Relaxed crystal structures

Cu3Au4 (I4/mmm), relaxed in r2SCAN:
{"group": "I4/mmm", "cell": {"a": 2.972, "c": 23.704}, "sites": [["Cu", "2a", 0, 0, 0], ["Cu", "4e", 0, 0, 0.2773], ["Au", "4e", 0, 0, 0.1548], ["Au", "4e", 0, 0, 0.4314]]}

CuAu (Imma), relaxed in revTPSS:
{"group": "Imma", "cell": {"a": 3.553, "b": 3.995, "c": 39.996}, "sites": [["Cu", "4e", 0, 0.25, 0.0249], ["Cu", "4e", 0, 0.25, 0.1247], ["Cu", "4e", 0, 0.25, 0.2265], ["Cu", "4e", 0, 0.25, 0.8253], ["Cu", "4e", 0, 0.25, 0.9251], ["Au", "4e", 0, 0.25, 0.3254], ["Au", "4e", 0, 0.25, 0.4253], ["Au", "4e", 0, 0.25, 0.5249], ["Au", "4e", 0, 0.25, 0.6247], ["Au", "4e", 0, 0.25, 0.7236]]}

Cu5Au6 (Immm), relaxed in r2SCAN:
{"group": "Immm", "cell": {"a": 4.073, "b": 6.804, "c": 12.139}, "sites": [["Cu", "2a", 0, 0, 0], ["Cu", "4i", 0, 0, 0.3221], ["Cu", "4j", 0.5, 0, 0.1595], ["Au", "4h", 0, 0.2267, 0.5], ["Au", "8l", 0, 0.262, 0.1621]]}

Cu5Au3 (Cmmm), relaxed in r2SCAN:
{"group": "Cmmm", "cell": {"a": 7.424, "b": 7.78, "c": 3.832}, "sites": [["Cu", "2a", 0, 0, 0], ["Cu", "4e", 0.25, 0.25, 0], ["Cu", "4h", 0.2504, 0, 0.5], ["Au", "2b", 0.5, 0, 0], ["Au", "4j", 0, 0.2353, 0.5]]}

Cu17Ag23 (P1), relaxed in r2SCAN:
{"group": "P1", "cell": {"a": 4.817, "b": 7.267, "c": 17.212, "alpha": 96.44, "beta": 95.27, "gamma": 90.85}, "sites": [["Cu", "1a", 0, 0, 0], ["Cu", "1a", -0.0208, 0.9211, 0.559], ["Cu", "1a", 0.0894, 0.7842, 0.3007], ["Cu", "1a", 0.0997, 0.6807, 0.4325], ["Cu", "1a", 0.2216, 0.4685, 0.7439], ["Cu", "1a", 0.2561, 0.4554, 0.3181], ["Cu", "1a", 0.2684, 0.3808, 0.8912], ["Cu", "1a", 0.3241, 0.2874, 0.0508], ["Cu", "1a", 0.3892, 0.1327, 0.7688], ["Cu", "1a", 0.4233, 0.2075, 0.2007], ["Cu", "1a", 0.431, 0.074, 0.3411], ["Cu", "1a", 0.5276, 0.8807, 0.639], ["Cu", "1a", 0.5708, 0.7934, 0.7845], ["Cu", "1a", 0.5922, 0.7306, 0.364], ["Cu", "1a", 0.7449, 0.4951, 0.2471], ["Cu", "1a", 0.8751, 0.2452, 0.1242], ["Cu", "1a", 0.9212, 0.0058, 0.4106], ["Ag", "1a", 0.0606, 0.9011, 0.1471], ["Ag", "1a", 0.0657, 0.8326, 0.711], ["Ag", "1a", 0.1185, 0.723, 0.8607], ["Ag", "1a", 0.1735, 0.6382, 0.0179], ["Ag", "1a", 0.1664, 0.5813, 0.5859], ["Ag", "1a", 0.2146, 0.5326, 0.1759], ["Ag", "1a", 0.2693, 0.3208, 0.4557], ["Ag", "1a", 0.3285, 0.2162, 0.6181], ["Ag", "1a", 0.4384, 0.0467, 0.9185], ["Ag", "1a", 0.4368, 0.9665, 0.4845], ["Ag", "1a", 0.532, 0.9623, 0.0724], ["Ag", "1a", 0.5778, 0.8442, 0.2269], ["Ag", "1a", 0.6477, 0.7006, 0.942], ["Ag", "1a", 0.64, 0.6317, 0.5106], ["Ag", "1a", 0.6893, 0.5839, 0.099], ["Ag", "1a", 0.6863, 0.5372, 0.6683], ["Ag", "1a", 0.7277, 0.4331, 0.8187], ["Ag", "1a", 0.7523, 0.383, 0.3843], ["Ag", "1a", 0.8098, 0.3316, 0.9748], ["Ag", "1a", 0.8044, 0.262, 0.5358], ["Ag", "1a", 0.8576, 0.1759, 0.6926], ["Ag", "1a", 0.9158, 0.0774, 0.8437], ["Ag", "1a", 0.945, 0.1481, 0.2707]]}

Cu5Ag3 (P4/mmm), relaxed in r2SCAN:
{"group": "P4/mmm", "cell": {"a": 2.814, "c": 13.792}, "sites": [["Cu", "1a", 0, 0, 0], ["Cu", "2g", 0, 0, 0.2113], ["Cu", "2h", 0.5, 0.5, 0.1058], ["Ag", "1b", 0, 0, 0.5], ["Ag", "2h", 0.5, 0.5, 0.344]]}
